Relaxed surfaces of Ba2TlNbO6 (R-3m)

Miller indices refer to the conventional cell with roughly a = 6.0 Å, c = 30.4 Å. A slab's termination, or an adsorbate's site, needn't be the most stable one. Unless it was free, the lattice is the bulk crystal's, which may come from another functional.

A (10-14) slab (24 Ba, 12 Nb, 72 O and 12 Tl atoms), relaxed in r2SCAN with the first 44 atoms held:
120
Lattice="12.1113 0 0 0 12.1482 0 0 0 28.6654" pbc="T T F"
O 1.366 5.601 12.188
O 4.69 5.601 12.188
O 7.422 5.601 12.188
O 10.745 5.601 12.188
Tl 0 9.834 12.52
Tl 6.056 9.834 12.52
O 0 0.03 12.876
O 6.056 0.03 12.876
Ba 3.028 0.169 12.91
Ba 9.083 0.169 12.91
Ba 0 2.924 13.109
Ba 6.056 2.924 13.109
O 3.028 3.062 13.143
O 9.083 3.062 13.143
Tl 3.028 5.407 13.499
Tl 9.083 5.407 13.499
O 1.662 9.64 13.83
O 4.394 9.64 13.83
O 7.717 9.64 13.83
O 10.449 9.64 13.83
O 3.028 7.258 14.542
O 9.083 7.258 14.542
Ba 0 6.715 14.716
Ba 6.056 6.715 14.716
O 1.607 1.632 15.152
O 4.448 1.632 15.152
O 7.663 1.632 15.152
O 10.504 1.632 15.152
Nb 3.028 3.056 15.154
Nb 9.083 3.056 15.154
O 1.607 4.479 15.155
O 4.448 4.479 15.155
O 7.663 4.479 15.155
O 10.504 4.479 15.155
Nb 3.028 9.13 15.154
Nb 9.083 9.13 15.154
Ba 0 11.545 15.592
Ba 6.056 11.545 15.592
O 3.028 11.001 15.765
O 9.083 11.001 15.765
O 1.662 8.62 16.477
O 4.394 8.62 16.477
O 7.717 8.62 16.477
O 10.449 8.62 16.477
O 9.601 9.415 7.973
O 1.969 2.301 8.243
O 10.097 2.359 8.253
Tl 12.09 2.37 8.35
Tl 9.104 7.472 8.35
O 3.09 9.228 8.41
Tl 5.994 2.528 8.53
Tl 2.683 7.27 8.633
O 5.915 11.892 8.897
Ba 12.074 9.399 9.047
Ba 9.207 11.981 9.042
O 12.087 12.049 8.973
Ba 5.849 9.216 9.082
Ba 2.945 12.024 9.076
O 1.487 5.794 9.243
O 7.484 6.966 9.522
O 4.606 6.774 9.649
O 10.755 6.82 9.618
O 6.199 4.319 10.111
O 11.989 4.151 10.293
Ba 2.782 3.648 10.383
Ba 9.198 3.591 10.429
O 7.489 1.41 10.641
O 4.595 1.415 10.726
Nb 6.051 0.155 10.754
Nb 5.992 6.029 10.839
Nb 12.073 5.959 10.83
Nb 0.012 0.228 10.901
O 10.683 10.592 10.939
O 7.472 10.685 10.863
O 10.588 1.328 10.987
O 1.415 1.461 10.997
O 4.595 10.673 10.972
O 1.45 10.77 10.96
O 0.474 7.934 11.214
O 6.19 7.951 11.524
Ba 8.968 8.458 11.651
Ba 3.047 8.565 11.702
Tl 9.086 0.64 16.949
Tl 3.029 0.677 16.93
Ba 6.066 3.143 17.027
Ba 12.104 3.144 17.026
O 3.03 3.067 17.128
O 9.085 3.127 17.11
O 6.071 5.895 17.229
O 12.091 5.901 17.22
Ba 9.08 5.959 17.253
Ba 3.029 6.126 17.372
Tl 0.265 8.894 18.141
Tl 5.789 8.893 18.143
O 6.891 10.763 18.081
O 11.274 10.767 18.079
O 7.409 1.062 18.273
O 10.76 1.064 18.277
O 1.439 1.074 18.424
O 4.618 1.075 18.425
Ba 9.083 9.407 18.684
Nb 6.109 5.923 19.063
Nb 12.057 5.925 19.055
O 10.678 4.699 19.347
O 1.439 7.41 19.269
O 4.615 7.412 19.27
O 7.267 7.548 19.261
O 10.9 7.549 19.259
Nb 0.09 12.137 19.27
Nb 5.967 12.136 19.271
O 1.39 4.737 19.39
O 4.665 4.74 19.407
O 7.489 4.698 19.351
O 1.164 10.581 19.662
O 4.891 10.584 19.667
Ba 9.083 2.648 19.797
Ba 3.027 2.891 19.797
Ba 3.027 9.061 20.48
O 6.493 0.628 20.838
O 11.682 0.628 20.84

A (01-12) slab (12 Ba, 6 Nb, 36 O and 6 Tl atoms), relaxed in r2SCAN with the first 22 atoms held:
60
Lattice="6.0556 0 0 0 10.5313 0 0 0 30.1356" pbc="T T F"
Ba 0 9.835 12.342
Ba 3.028 6.005 12.847
O 0 6.461 13.189
Ba 0 3.373 13.774
O 1.607 0.959 13.908
O 4.448 0.959 13.908
O 3.028 3.425 13.907
Tl 3.028 9.603 14.113
O 1.366 8.423 14.715
O 4.69 8.423 14.715
Nb 3.028 1.784 15.068
Nb 0 7.049 15.068
O 1.366 5.676 15.42
O 4.69 5.676 15.42
Tl 3.028 4.496 16.022
O 3.028 0.142 16.229
O 1.607 2.608 16.227
O 4.448 2.608 16.227
Ba 0 0.194 16.362
O 0 7.637 16.947
Ba 3.028 8.094 17.289
Ba 0 4.264 17.794
Ba 0 7.93 8.402
O 3.028 7.624 8.481
O 1.402 2.707 9.02
O 4.653 2.707 9.02
Tl 0 0.886 9.08
Ba 3.028 4.952 9.067
O 0 5.316 9.068
O 1.509 9.906 9.331
O 4.546 9.906 9.331
Nb 3.028 8.742 10.027
Nb 0 3.501 10.121
O 1.624 7.606 10.83
O 4.431 7.606 10.83
Tl 0 6.205 11.13
O 0 1.856 11.268
O 1.449 4.341 11.288
O 4.606 4.341 11.288
Ba 3.028 1.912 11.443
O 3.028 9.764 11.847
O 3.028 4.334 18.288
Ba 3.028 1.655 18.693
O 1.449 9.758 18.848
O 4.606 9.758 18.848
O 0 1.711 18.868
Tl 0 7.893 19.005
O 1.624 6.493 19.305
O 4.431 6.493 19.305
Nb 0 0.067 20.014
Nb 3.028 5.356 20.109
O 1.509 4.192 20.804
O 4.546 4.192 20.804
O 1.402 0.86 21.115
O 4.653 0.86 21.115
Tl 0 2.682 21.056
O 0 8.783 21.067
Ba 3.028 9.147 21.068
Ba 0 6.169 21.733
O 3.028 6.474 21.655

A (10-14) slab (12 Ba, 6 Nb, 36 O and 6 Tl atoms), relaxed in r2SCAN with the first 20 atoms held:
60
Lattice="6.0556 0 0 0 12.1482 0 0 0 28.3337" pbc="T T F"
Tl 3.028 0.704 12.188
O 3.028 3.049 12.544
Ba 0 3.187 12.579
Ba 3.028 5.942 12.777
O 0 6.081 12.811
Tl 0 8.425 13.167
O 1.366 0.51 13.499
O 4.69 0.51 13.499
O 0 10.276 14.211
Ba 3.028 9.733 14.384
Nb 0 0 14.822
O 1.42 4.651 14.821
O 4.635 4.651 14.821
Nb 0 6.074 14.822
O 1.42 7.497 14.823
O 4.635 7.497 14.823
Ba 3.028 2.415 15.26
O 0 1.872 15.433
O 1.366 11.638 16.145
O 4.69 11.638 16.145
Tl 0 10.167 7.852
O 0 0.156 8.086
Tl 3.028 5.409 8.177
O 3.028 2.736 8.59
Ba 3.028 0.037 8.761
Ba 0 2.546 8.8
O 1.605 9.889 9.339
O 4.45 9.889 9.339
O 3.028 7.307 9.611
O 1.584 4.436 10.343
O 4.472 4.436 10.343
Ba 0 6.703 10.282
Nb 3.028 3.164 10.47
Nb 3.028 8.998 10.457
O 1.59 1.542 10.601
O 4.466 1.542 10.601
Ba 0 11.442 11.213
O 3.028 10.819 11.403
O 1.636 8.367 11.733
O 4.42 8.367 11.733
Tl 0 3.684 16.601
O 0 6.198 16.751
Ba 3.028 6.152 16.778
O 3.028 8.951 16.951
Ba 0 9.079 17.066
Tl 3.028 11.642 17.557
O 3.028 1.637 17.756
O 1.551 4.116 18.045
O 4.505 4.116 18.045
Nb 3.028 8.937 18.809
O 1.701 10.543 18.968
O 4.355 10.543 18.968
O 1.598 7.778 19.089
O 4.457 7.778 19.089
Nb 3.028 2.816 19.278
O 3.028 4.84 19.254
Ba 0 0.453 19.462
Ba 0 5.742 19.508
O 1.609 2.26 20.247
O 4.447 2.26 20.247

A (10-14) slab (12 Ba, 6 Nb, 36 O and 6 Tl atoms), relaxed in r2SCAN with the first 20 atoms held:
60
Lattice="6.0556 0 0 0 12.1482 0 0 0 28.3337" pbc="T T F"
Tl 3.028 0.704 12.188
O 3.028 3.049 12.544
Ba 0 3.187 12.579
Ba 3.028 5.942 12.777
O 0 6.081 12.811
Tl 0 8.425 13.167
O 1.366 0.51 13.499
O 4.69 0.51 13.499
O 0 10.276 14.211
Ba 3.028 9.733 14.384
Nb 0 0 14.822
O 1.42 4.651 14.821
O 4.635 4.651 14.821
Nb 0 6.074 14.822
O 1.42 7.497 14.823
O 4.635 7.497 14.823
Ba 3.028 2.415 15.26
O 0 1.872 15.433
O 1.366 11.638 16.145
O 4.69 11.638 16.145
Tl 0 10.118 7.803
O 0 0.131 8.214
Tl 3.028 5.496 8.216
O 3.028 2.737 8.591
Ba 3.028 0.048 8.735
Ba 0 2.541 8.794
O 1.613 9.921 9.461
O 4.443 9.921 9.461
O 3.028 7.333 9.66
Ba 0 6.755 10.273
O 1.58 4.436 10.366
O 4.476 4.436 10.366
Nb 3.028 3.174 10.458
Nb 3.028 9.053 10.493
O 1.601 1.535 10.608
O 4.455 1.535 10.608
Ba 0 11.447 11.154
O 3.028 10.723 11.679
O 1.648 8.274 11.804
O 4.408 8.274 11.804
Tl 0 3.675 16.673
Ba 3.028 6.287 16.692
O 0 5.99 16.886
O 3.028 8.974 16.99
Ba 0 9.379 17.103
Tl 3.028 11.767 17.558
O 3.028 1.816 17.791
O 1.88 4.476 18.741
O 4.175 4.476 18.741
Nb 3.028 9.075 18.836
O 1.689 10.652 18.982
O 4.366 10.652 18.982
O 1.611 7.919 19.215
O 4.444 7.919 19.215
Nb 3.028 2.642 19.478
O 3.028 4.802 19.601
Ba 0 6.135 19.697
Ba 0 0.014 20.159
O 1.617 2.008 20.383
O 4.439 2.008 20.383

A (11-23) slab (16 Ba, 8 Nb, 48 O and 8 Tl atoms), relaxed in r2SCAN with the first 29 atoms held:
80
Lattice="10.4887 0 0 -1.7481 10.3852 0 0 0 27.2391" pbc="T T F"
O 8.633 4.098 11.474
O 4.285 9.263 11.62
Tl 6.992 5.736 11.974
Ba 0 6.089 12.081
O 7.813 1.459 12.155
O 5.074 6.609 12.24
O 2.568 1.405 12.334
Nb 3.496 7.737 12.583
O 6.172 3.684 12.833
O 1.919 8.864 12.927
O 0.928 3.63 13.012
Ba 6.992 9.385 13.086
Tl 0 9.738 13.193
O 2.708 6.211 13.547
O 0.108 0.99 13.693
Ba 5.244 1.08 13.72
O 7.952 6.125 13.829
Nb 1.748 2.103 14.032
O 4.285 8.466 14.234
Ba 8.741 3.126 14.343
O 3.388 3.215 14.371
O -0.959 8.38 14.517
Tl 1.748 4.853 14.87
Ba 5.244 5.206 14.978
O 2.568 0.576 15.051
O -0.171 5.727 15.136
O 7.813 0.522 15.23
Nb 8.741 6.854 15.48
O 0.928 2.801 15.729
O 0.453 4.184 7.451
Tl 1.019 7.402 8.063
Ba 5.158 2.57 8.308
O 3.497 4.772 8.358
Nb 1.871 3.843 8.564
O -0.558 9.229 8.608
O 3.787 10.316 8.587
O 2.538 2.109 8.759
Ba 8.694 4.819 8.78
O 7.382 7.456 8.761
O 7.661 2.329 9.411
Ba 4.818 6.789 9.374
O -0.552 6.794 9.676
Nb 8.707 8.355 9.728
Tl 5.473 10.294 9.67
O 6.181 4.627 10.118
O 1.162 4.181 10.232
O 7.363 9.939 10.264
Ba 1.763 10.17 10.278
O 5.247 2.032 10.849
Ba -0.021 1.793 10.944
O 2.709 7.092 10.917
Nb 6.976 2.82 11.178
O -0.741 9.505 11.205
O 8.144 7.524 11.524
Ba 3.55 4.075 11.696
O 7.222 8.005 15.848
O 6.168 2.892 15.932
Ba 1.67 8.521 15.878
Tl 5.07 8.81 16.152
Ba 10.396 0.05 16.378
O 5.413 0.148 16.497
O 3.116 4.856 16.63
O 7.931 5.402 16.914
Nb 7.199 1.162 17.034
Ba 3.683 2.003 17.146
O 4.876 6.937 17.092
O 8.714 2.32 17.151
O -0.88 7.518 17.163
Ba -0.088 4.244 17.687
Tl 6.542 4.012 17.825
O 6.237 10.011 17.862
O 0.611 10.113 18.033
Nb 3.375 5.81 18.241
O 2.408 7.438 18.178
O 1.563 0.761 18.402
Ba 6.957 7.425 18.447
O 6.167 2.043 18.499
O 5.111 5.255 19.012
O 2.096 4.856 19.13
Tl 0.373 7.847 19.285

A (01-15) slab (12 Ba, 6 Nb, 36 O and 6 Tl atoms), relaxed in r2SCAN with the first 22 atoms held:
60
Lattice="6.0556 0 0 3.0278 13.2319 0 0 0 27.6118" pbc="T T F"
O 4.635 11.519 11.837
O 7.476 11.519 11.837
O 1.366 1.433 12.235
O 4.69 1.433 12.235
Tl 3.028 0.114 12.353
Nb 6.056 2.839 12.422
Tl 3.028 5.564 12.491
O 1.366 4.245 12.608
O 4.69 4.245 12.608
O 4.448 7.392 13.007
O 7.663 7.392 13.007
Ba 6.056 9.681 13.785
O 3.028 9.68 13.927
Ba 3.028 12.468 13.909
O 6.056 2.682 14.385
Nb 3.028 7.723 14.391
O 6.056 12.764 14.396
Ba 3.028 2.978 14.872
O 3.028 5.766 14.854
Ba 6.056 5.765 14.997
O 4.448 8.054 15.775
O 7.663 8.054 15.775
O 1.108 1.927 8.215
O 2.197 7.72 8.175
Tl 6.048 3.588 8.279
O 4.274 4.599 8.388
O 5.028 7.202 8.448
Tl 6.235 8.841 8.46
Nb 3.164 6.271 8.727
O 1.708 5.08 8.941
O 7.248 10.6 8.881
O 4.412 10.914 9.284
Ba 3.051 13.164 9.817
Ba 2.845 2.705 9.996
O 6.14 13.133 10.002
Nb 5.926 11.186 10.318
O 5.99 3.114 10.528
O 3.316 6.602 10.566
O 6.076 9.191 10.868
Ba 6.062 6.392 10.953
Ba 2.969 9.421 10.987
O 7.917 11.753 16.205
Tl 3.152 9.893 16.3
Tl 6.099 2.118 16.436
O 5.18 10.905 16.362
Nb 6.14 12.605 16.407
O 4.117 1.244 16.542
O 1.428 0.446 16.703
O 4.716 4.216 16.794
O 1.465 3.798 16.999
Ba 2.836 6.057 17.517
Ba 6.234 8.906 17.812
O 2.668 9.728 18.345
O 6.368 12.616 18.348
Nb 5.659 4.341 18.423
O 6.423 6.084 18.397
Ba 2.871 12.362 18.494
Ba 2.83 2.141 18.66
O 6.136 2.555 18.989
O 4.105 4.55 19.377
